Relaxed surfaces of GaGeCo6 (P-6m2)

Miller indices refer to the conventional cell with roughly a = 5.1 Å, c = 4.1 Å. A slab's termination, or an adsorbate's site, needn't be the most stable one. Unless it was free, the lattice is the bulk crystal's, which may come from another functional.

A (10-10) slab (18 Co, 3 Ga and 3 Ge atoms, net moment 30 μB), relaxed in r2SCAN with the first 8 atoms held:
24
Lattice="4.1543 0 0 0 5.034 0 0 0 25.6469" pbc="T T F"
Ge 2.077 0 11.37
Co 2.077 2.517 11.377
Co 0 1.257 12.095
Co 0 3.777 12.095
Co 2.077 1.265 13.545
Co 2.077 3.769 13.545
Ga 0 0 14.276
Co 0 2.517 14.277
Ge 2.077 2.517 6.978
Co 2.077 0 7.219
Co 0 1.226 7.668
Co 0 3.808 7.668
Co 2.077 1.289 9.204
Co 2.077 3.745 9.204
Co 0 0 9.88
Ga 0 2.517 9.899
Ge 2.077 2.517 15.708
Co 2.077 0 15.793
Co 0 1.296 16.423
Co 0 3.738 16.423
Co 2.077 1.238 17.97
Co 2.077 3.796 17.97
Co 0 0 18.388
Ga 0 2.517 18.71

A (0001) slab (18 Co, 3 Ga and 3 Ge atoms, net moment 29.4 μB), relaxed in r2SCAN with the first 8 atoms held:
24
Lattice="5.034 0 0 -2.517 4.3596 0 0 0 24.4057" pbc="T T F"
Co 0 1.445 11.164
Ge 2.517 1.453 11.164
Co -1.265 3.637 11.164
Co 1.265 3.637 11.164
Co 1.26 0.727 13.241
Co 3.774 0.727 13.241
Ga 0 2.906 13.241
Co 2.517 2.905 13.241
Ge 2.517 1.453 6.852
Co 0 1.422 7.085
Co -1.286 3.649 7.085
Co 1.286 3.649 7.085
Co 1.266 0.731 9.109
Co 3.768 0.731 9.109
Ga 0 2.906 9.129
Co 2.517 2.898 9.109
Co 0 1.459 15.324
Ge 2.517 1.453 15.31
Co -1.253 3.63 15.324
Co 1.253 3.63 15.324
Co 1.221 0.705 17.325
Co 3.813 0.705 17.325
Co 2.517 2.949 17.325
Ga 0 2.906 17.641

A (11-20) slab (30 Co, 5 Ga and 5 Ge atoms, net moment 49.8 μB), relaxed in r2SCAN:
40
Lattice="4.1543 0 0 0 8.7191 0 0 0 26.6074" pbc="T T F"
Co 2.077 0.625 7.317
Co 0 8.095 7.306
Ga 0 5.791 8.199
Co 0 1.528 8.28
Ge 2.077 2.904 8.282
Co 2.077 7.209 8.296
Co 2.077 5.068 9.403
Co 0 3.669 9.46
Co 2.077 0.677 9.637
Co 0 7.985 9.624
Ga 0 1.49 10.774
Co 2.077 2.911 10.781
Co 0 5.804 10.77
Ge 2.077 7.214 10.805
Co 0 3.626 12.003
Co 2.077 5.086 11.974
Co 2.077 0.739 12.096
Co 0 8.018 12.082
Co 0 1.511 13.304
Ge 2.077 3.007 13.304
Ga 0 5.757 13.304
Co 2.077 7.225 13.304
Co 2.077 0.739 14.512
Co 0 8.018 14.525
Co 0 3.626 14.605
Co 2.077 5.086 14.633
Ga 0 1.49 15.833
Co 2.077 2.911 15.826
Co 0 5.804 15.838
Ge 2.077 7.214 15.802
Co 2.077 0.677 16.97
Co 0 7.985 16.983
Co 0 3.669 17.147
Co 2.077 5.068 17.205
Co 0 1.528 18.327
Ge 2.077 2.904 18.325
Co 2.077 7.209 18.311
Ga 0 5.791 18.408
Co 2.077 0.625 19.291
Co 0 8.095 19.302

A (21-30) slab (42 Co, 7 Ga and 7 Ge atoms, net moment 70 μB), relaxed in r2SCAN with the first 24 atoms held:
56
Lattice="4.1543 0 0 0 13.3187 0 0 0 26.6467" pbc="T T F"
Co 2.077 5.703 11.116
Ge 2.077 12.367 11.122
Co 0 4.281 11.398
Co 0 10.942 11.396
Co 2.077 8.094 11.944
Co 2.077 1.424 11.953
Co 0 -0.001 12.219
Ga 0 6.659 12.22
Ge 2.077 3.805 12.77
Co 2.077 10.46 12.764
Co 0 2.38 13.044
Co 0 9.037 13.046
Co 2.077 6.181 13.601
Co 2.077 12.851 13.592
Co 0 4.756 13.867
Ga 0 11.416 13.868
Co 2.077 1.897 14.411
Ge 2.077 8.562 14.417
Co 0 0.475 14.693
Co 0 7.136 14.692
Co 2.077 4.289 15.24
Co 2.077 10.938 15.249
Ga 0 2.854 15.516
Co 0 9.512 15.515
Co 2.077 0.481 7.283
Co 0 12.576 7.545
Ge 2.077 2.935 7.774
Co 0 1.563 8.07
Co 2.077 11.879 8.684
Co 2.077 5.2 8.812
Co 0 3.905 8.872
Ga 0 10.476 8.871
Co 2.077 1.007 9.522
Ge 2.077 7.605 9.479
Co 0 6.179 9.704
Co 0 12.913 9.835
Co 2.077 9.96 10.194
Co 2.077 3.327 10.284
Co 0 8.588 10.512
Ga 0 1.959 10.563
Ge 2.077 13.274 16.035
Co 2.077 6.684 16.168
Co 0 11.915 16.338
Co 0 5.3 16.386
Co 2.077 2.298 16.802
Co 2.077 9.063 16.944
Co 0 0.906 17.103
Ga 0 7.631 17.261
Ge 2.077 4.725 17.69
Co 0 10.054 17.799
Co 2.077 11.348 17.767
Co 0 3.379 17.964
Co 2.077 0.361 18.53
Ga 0 12.291 18.905
Co 2.077 2.655 19.088
Co 0 1.432 19.341
